Relaxed point defects in RbPrB12 (Fm-3m)

Each is one defect in a periodic cell, named by the atoms that it adds and removes. Nearby atoms may have rearranged, and its site needn't be the most stable one. Unless it was free, the lattice is the bulk crystal's, which may come from another functional.

One interstitial H atom (B12HPrRb), relaxed in r2SCAN with the lattice free:
15
Lattice="4.2121 -0.0084 -4.2121 -4.2121 -4.2121 -0.0084 -0.0084 4.2121 -4.2121" pbc="T T T"
B 2.124 2.121 -7.589
B 2.125 0.865 -6.347
B 0.868 2.121 -6.347
B 3.367 2.121 -6.346
B 2.124 3.363 -6.346
B 2.125 2.121 -5.09
Pr 0.024 0.021 -4.246
Rb -0.012 4.205 -4.21
B -2.084 -2.087 -3.397
B -2 -3.378 -2.222
B -3.375 -2.003 -2.222
B -0.825 -2.087 -2.138
B -2.084 -0.828 -2.138
H -2.928 -2.931 -1.294
B -2 -2.003 -0.847

One interstitial N atom (B96NPr8Rb8), relaxed in r2SCAN with the lattice free:
113
Lattice="-8.3717 0 8.3718 -0.0242 8.5189 -8.396 -16.8403 17.0378 -16.8404" pbc="T T T"
B -18.957 23.419 -20.194
B -14.788 20.66 -18.979
B -20.194 23.308 -18.951
B -11.799 19.283 -18.927
B -15.995 19.359 -18.941
B -13.479 19.517 -18.928
B -18.897 22.153 -18.942
B -14.737 19.517 -17.67
Pr -12.622 17.036 -16.812
B -18.931 19.153 -15.999
B -14.736 19.283 -15.989
B -23.132 23.308 -16.013
B -14.72 16.157 -14.82
B -14.72 17.916 -14.82
B -20.18 19.153 -14.75
B -17.684 19.163 -14.754
B -15.979 19.173 -14.751
B -18.933 20.417 -14.752
B -24.375 23.419 -14.776
B -7.587 14.901 -14.707
B -10.531 16.16 -14.722
B -18.926 17.901 -14.745
B -23.123 22.153 -14.716
B -10.537 14.895 -13.48
B -14.741 14.951 -13.503
B -18.935 19.163 -13.503
Pr -16.838 17.036 -12.657
Rb -12.627 17.036 -12.651
Pr -12.642 12.794 -12.624
Rb -21.103 17.036 -12.572
B -10.516 14.901 -11.777
B -14.733 15.009 -11.798
B -18.932 19.173 -11.798
B -23.122 19.359 -11.813
B -6.364 11.779 -10.555
B -14.76 13.775 -10.579
B -17.684 14.951 -10.56
B -15.98 15.009 -10.552
B -10.477 11.919 -10.521
B -10.515 13.649 -10.526
B -11.762 14.923 -10.533
B -13.474 14.962 -10.543
B -19.001 16.157 -10.539
B -14.705 16.21 -10.524
B -19.001 17.916 -10.539
B -23.015 18.306 -10.462
N -22.675 17.036 -10.122
B -6.328 10.592 -9.269
B -10.528 10.656 -9.28
B -18.924 14.898 -9.304
B -14.724 14.962 -9.293
Pr -16.806 12.794 -8.461
Rb -25.125 17.036 -8.55
Rb -12.589 12.839 -8.407
Pr -8.41 12.76 -8.437
Rb -16.832 17.036 -8.446
B -6.318 10.631 -7.557
B -10.514 10.654 -7.576
B -18.91 14.899 -7.601
B -14.714 14.923 -7.581
B -18.906 13.641 -6.353
B -21.857 14.898 -6.371
B -20.154 14.899 -6.357
B -17.661 14.895 -6.356
B -5.07 6.398 -6.307
B -3.364 6.4 -6.306
B -6.328 7.648 -6.279
B -2.11 7.653 -6.301
B -10.507 9.394 -6.326
B -6.328 9.387 -6.279
B -13.461 10.656 -6.346
B -11.758 10.654 -6.333
B -9.265 10.659 -6.332
B -7.562 10.653 -6.311
B -14.703 11.919 -6.296
B -10.51 11.913 -6.329
B -14.707 13.649 -6.334
B -6.314 6.351 -5.057
B -2.119 6.391 -5.058
B -14.717 10.603 -5.107
B -10.513 10.659 -5.084
Pr -8.542 8.517 -4.361
Rb -16.822 12.734 -4.27
Rb -0.031 4.301 -4.221
Pr -12.618 12.76 -4.228
B -6.306 6.195 -3.369
B -14.709 10.544 -3.402
B -10.492 10.653 -3.381
B -6.344 4.894 -2.162
B -15.955 10.544 -2.156
B -17.66 10.603 -2.164
B -0.843 2.165 -2.109
B -2.095 3.386 -2.106
B -5.035 6.036 -2.112
B -7.55 6.195 -2.125
B -9.239 6.351 -2.133
B -10.46 7.648 -2.146
B -14.681 9.344 -2.128
B -10.46 9.387 -2.146
B -13.45 10.592 -2.147
B -11.738 10.631 -2.137
B -6.199 7.248 -2.018
B -2.092 2.118 -0.865
B -6.293 6.036 -0.853
B -10.488 6.398 -0.889
Rb -4.168 4.196 0.013
Pr -12.589 8.517 -0.036
B -10.487 6.4 0.817
B -5.046 2.118 2.089
B -6.287 3.386 2.087
B -10.489 5.136 2.064
B -9.239 6.391 2.062
B -6.29 2.165 3.339

One interstitial O atom (B96OPr8Rb8), relaxed in r2SCAN with the lattice free:
113
Lattice="-8.498 -0.0266 8.4009 0 8.3744 8.3744 16.996 16.8551 -16.855" pbc="T T T"
B 14.88 18.941 -11.812
B 10.749 13.482 -10.558
B 10.943 15.998 -10.552
B 13.615 18.948 -10.572
B 14.85 20.189 -10.567
B 10.64 11.788 -10.541
B 12.065 14.682 -10.503
B 10.749 14.737 -9.303
Pr 8.496 12.503 -8.324
B 10.64 14.72 -7.609
B 10.619 18.918 -7.617
B 14.85 23.121 -7.635
B 7.63 14.71 -6.376
B 9.362 14.71 -6.376
B 10.61 15.965 -6.361
B 10.609 17.674 -6.368
B 9.359 18.928 -6.374
B 11.87 18.92 -6.367
B 10.619 20.17 -6.365
B 13.615 23.126 -6.395
B 14.88 24.366 -6.388
B 7.622 10.529 -6.35
B 6.365 10.521 -5.097
B 6.377 14.715 -5.112
B 10.609 18.921 -5.12
Pr 8.496 16.819 -4.265
Pr 4.279 12.633 -4.222
Rb 8.496 12.61 -4.246
B 6.364 10.501 -3.39
B 6.406 14.7 -3.396
B 10.61 18.915 -3.411
B 10.943 23.105 -3.444
B 9.748 23.224 -2.296
B 5.103 10.553 -2.151
B 7.663 14.726 -2.173
B 6.377 17.665 -2.161
B 7.63 18.929 -2.157
B 9.362 18.929 -2.157
B 3.273 6.257 -2.078
B 3.376 10.521 -2.145
B 6.416 11.741 -2.135
B 6.466 13.448 -2.141
B 5.221 14.658 -2.104
B 6.406 15.949 -2.146
B 2.028 6.294 -0.868
B 2.127 10.512 -0.893
B 6.466 14.695 -0.895
B 6.367 18.913 -0.92
Pr 4.215 8.375 -0.054
Pr 4.279 16.776 -0.08
Rb 8.496 16.799 -0.056
Pr -0.002 4.189 -0.01
Rb 4.282 12.582 -0.029
B 2.078 6.287 0.839
B 2.132 10.494 0.811
B 6.416 14.688 0.812
B 6.361 18.895 0.785
B 2.127 13.447 2.041
B 3.376 14.698 2.033
B 5.103 14.704 2
B 6.365 17.651 2.032
B 5.11 18.896 2.031
B 6.361 20.143 2.033
B 6.367 21.848 2.015
B -0.865 2.099 2.08
B -2.125 3.341 2.089
B 2.13 7.543 2.079
B 2.129 9.25 2.058
B 0.871 10.502 2.051
B 3.384 10.495 2.058
B 2.132 11.742 2.06
B 6.364 15.944 2.053
B -0.877 6.31 2.152
B 0.873 6.31 2.152
B -2.116 2.093 3.334
B -2.238 6.292 3.324
B 2.129 10.495 3.304
B 2.116 14.688 3.289
Pr -0.002 8.515 4.038
Rb 4.19 16.811 4.117
Rb -4.194 0.009 4.17
Rb -0.002 4.266 4.245
Pr 4.215 12.607 4.179
B -2.449 6.277 5.01
B 2.13 10.474 5.011
B 2.087 14.673 5.005
O -0.002 6.795 5.759
B -1.254 6.396 6.158
B -0.878 10.401 6.244
B 0.873 10.401 6.244
B 0.831 14.7 6.228
B 2.116 17.638 6.239
B -6.264 0.828 6.287
B -5.108 2.126 6.277
B -2.255 5.028 6.271
B -3.572 6.228 6.326
B -2.449 7.544 6.277
B -2.238 9.229 6.261
B 2.078 11.715 6.266
B 2.028 13.422 6.26
B 2.087 15.922 6.255
B -6.37 2.065 7.529
B -2.255 6.282 7.526
B -2.132 10.466 7.503
Rb -0.002 8.308 8.287
Rb -4.286 4.155 8.399
B -2.125 10.464 9.212
B -5.108 6.277 10.428
B -6.37 5.024 10.489
B -2.116 9.22 10.461
B -3.377 10.466 10.462
B -2.132 13.425 10.462
B -6.264 6.266 11.725

One interstitial Cl atom (B96ClPr8Rb8), relaxed in r2SCAN with the lattice free:
113
Lattice="0.064 8.5595 -8.4227 8.3592 0 8.3587 16.9743 17.119 -16.9735" pbc="T T T"
B 16.163 23.545 -23.273
Rb 17.035 21.469 -21.214
B 19.093 23.544 -20.343
B 13.58 19.51 -19.052
B 19.084 22.27 -19.106
B 20.331 23.483 -19.097
B 11.908 19.315 -19.033
B 16.13 19.68 -19.04
B 14.812 20.803 -18.99
B 14.872 19.508 -17.76
Pr 12.647 17.119 -16.828
B 23.276 23.484 -16.152
B 14.853 19.314 -16.088
B 19.058 19.252 -16.138
B 10.703 16.222 -14.883
B 14.837 16.24 -14.884
B 14.837 17.998 -14.884
B 19.068 17.991 -14.889
B 17.813 19.249 -14.879
B 16.099 19.253 -14.85
B 20.317 19.252 -14.879
B 19.065 20.51 -14.886
B 23.285 22.27 -14.905
B 7.692 14.973 -14.77
B 10.661 14.962 -13.594
B 14.843 14.993 -13.596
B 19.058 19.249 -13.634
Pr 16.935 17.119 -12.756
Pr 12.728 12.932 -12.707
Rb 12.739 17.119 -12.734
Rb 21.181 17.119 -12.742
B 23.219 19.683 -11.951
B 10.591 14.973 -11.873
B 14.806 15.038 -11.875
B 19.029 19.253 -11.921
B 17.775 14.993 -10.664
B 19.063 16.24 -10.658
B 14.829 16.292 -10.651
B 19.063 17.998 -10.658
B 23.275 18.581 -10.738
B 10.596 11.968 -10.619
B 10.64 13.707 -10.628
B 14.754 13.876 -10.573
B 11.826 15.036 -10.606
B 16.054 15.039 -10.627
B 13.543 15.107 -10.616
B 6.331 11.803 -10.509
B 10.607 10.718 -9.366
B 19.03 14.961 -9.43
B 14.795 15.107 -9.364
B 6.372 10.571 -9.3
Rb 16.913 17.119 -8.559
Rb 25.277 17.119 -8.65
Pr 8.463 12.746 -8.485
Rb 12.666 12.915 -8.487
Pr 16.886 12.933 -8.549
Pr 4.26 8.56 -8.44
B 10.594 10.73 -7.669
B 19.018 14.948 -7.733
B 6.362 10.642 -7.583
B 14.785 15.036 -7.647
B 10.639 9.456 -6.46
B 14.807 13.707 -6.462
B 19.014 13.703 -6.476
B 20.271 14.948 -6.48
B 17.773 14.962 -6.482
B 21.968 14.961 -6.492
B 9.35 10.716 -6.418
B 11.848 10.73 -6.416
B 13.545 10.718 -6.428
B 10.59 11.976 -6.412
B 14.798 11.968 -6.418
B 0.903 6.429 -6.329
B 3.406 6.427 -6.328
B 5.128 6.422 -6.331
B 2.157 7.688 -6.339
B 7.628 10.705 -6.348
B 6.4 7.676 -6.246
B 6.4 9.443 -6.246
B 10.597 10.716 -5.172
B 14.779 10.686 -5.174
B 6.365 6.283 -5.088
B 2.148 6.429 -5.084
Pr 8.872 8.56 -4.687
Rb 16.907 12.769 -4.369
Pr 12.664 12.746 -4.285
B 14.742 10.64 -3.452
B 6.308 5.996 -3.4
B 10.527 10.705 -3.45
Cl 6.969 8.56 -2.808
B 9.267 6.284 -2.187
B 6.364 7.097 -2.187
B 10.426 7.676 -2.221
B 10.426 9.443 -2.221
B 14.765 9.387 -2.228
B 11.762 10.643 -2.183
B 13.479 10.572 -2.193
B 15.99 10.639 -2.204
B 17.711 10.686 -2.241
B 0.844 2.276 -2.123
B 2.153 3.412 -2.141
B 6.261 4.876 -2.081
B 7.579 5.998 -2.13
B 5.029 6.168 -2.142
B 10.51 6.422 -0.95
B 2.087 2.138 -0.886
B 6.32 6.17 -0.851
Rb 4.179 4.204 -0.001
B 10.506 6.427 0.771
B 6.32 3.412 2.024
B 10.514 5.168 2.023
B 5.064 2.138 2.091
B 6.301 2.277 3.335

One interstitial He atom (B96HePr8Rb8), relaxed in r2SCAN with the lattice free:
113
Lattice="8.4077 0 -8.4074 -8.4079 -8.4079 -0.0002 -16.8154 16.8157 16.8147" pbc="T T T"
B -2.091 -7.563 -6.315
B -0.844 -6.315 -6.316
B 2.109 -3.361 -6.317
B 3.357 -2.115 -6.315
B -2.089 -6.313 -5.069
B 2.107 -2.117 -5.069
Rb 4.213 -0.011 -4.271
Pr -4.196 -4.231 -4.194
Pr 0.026 -0.011 -4.196
B -2.093 -2.113 -3.354
B 2.107 2.096 -3.36
B -5.057 -6.284 -2.118
B -6.297 -3.357 -2.108
B -2.093 -3.357 -2.108
B -5.049 -2.111 -2.108
B -3.341 -2.111 -2.108
B -0.849 -2.113 -2.108
B -2.095 -0.865 -2.108
B -2.095 0.843 -2.108
B 2.077 0.851 -2.119
B -0.849 2.091 -2.108
B 0.855 2.108 -2.109
B 2.094 3.347 -2.109
B -6.289 -6.325 -0.865
B -6.296 -2.112 -0.862
B -2.093 -2.112 -0.862
B -2.093 2.091 -0.862
Pr -4.194 -0.011 -0.018
Rb -4.195 4.196 -0.008
Pr 0.009 4.192 -0.043
Rb 0.007 8.397 -0.007
B -6.298 -2.113 0.845
B -6.298 2.092 0.845
B -2.092 2.092 0.845
B -2.091 6.294 0.848
B -10.501 -3.36 2.094
B -9.254 -2.113 2.094
B -7.546 -2.114 2.091
B -10.499 -0.867 2.103
B -6.299 -0.867 2.092
B -10.499 0.846 2.103
B -6.299 0.845 2.092
B -9.254 2.091 2.094
B -7.546 2.093 2.091
B -5.051 2.094 2.092
B -3.339 2.094 2.092
B -6.299 3.34 2.091
B -2.091 3.34 2.091
B -6.297 5.048 2.094
B -5.051 6.293 2.104
B -3.338 6.293 2.104
B -10.498 -2.116 3.346
B -10.498 2.094 3.346
B -6.301 2.096 3.338
B -6.3 6.292 3.346
Rb -12.603 -0.011 4.217
Pr -12.604 4.209 4.213
Rb -8.399 4.193 4.19
Pr -8.414 8.397 4.211
B -10.496 6.291 5.047
B -10.5 2.092 5.053
B -6.297 6.294 5.053
B -6.297 10.5 5.053
B -14.703 -0.865 6.299
B -14.703 0.843 6.299
B -13.456 2.089 6.299
B -11.749 2.089 6.299
B -14.704 3.335 6.299
B -10.501 3.335 6.299
B -10.484 5.04 6.298
B -13.465 6.262 6.289
B -11.741 6.262 6.289
B -9.245 6.278 6.298
B -7.541 6.295 6.299
B -10.467 7.535 6.289
B -10.467 9.259 6.289
B -9.245 10.516 6.298
B -7.541 10.499 6.299
B -6.313 13.448 6.298
He -12.601 8.397 6.442
B -14.704 2.091 7.545
B -14.697 6.303 7.542
B -10.508 6.303 7.542
B -10.508 10.491 7.542
Rb -16.804 8.397 8.399
Rb -12.603 12.599 8.4
Pr -8.399 12.602 8.365
Pr -12.6 8.397 8.652
B -14.706 6.294 9.255
B -14.706 10.5 9.255
B -10.499 10.5 9.255
B -10.5 14.702 9.253
B -18.908 3.338 10.501
B -17.66 6.293 10.498
B -15.951 6.295 10.501
B -18.906 7.541 10.499
B -14.707 7.541 10.511
B -14.707 9.254 10.511
B -15.951 10.499 10.501
B -13.459 10.501 10.511
B -11.746 10.501 10.511
B -14.705 11.746 10.501
B -10.499 13.454 10.499
B -11.747 14.7 10.5
B -18.904 6.291 11.746
B -14.708 10.503 11.753
Rb -16.807 12.601 12.598
B -18.904 10.503 13.455
B -14.709 14.698 13.454
B -20.148 10.532 14.696
B -18.892 11.755 14.706
B -15.96 14.686 14.706
B -14.739 15.943 14.695
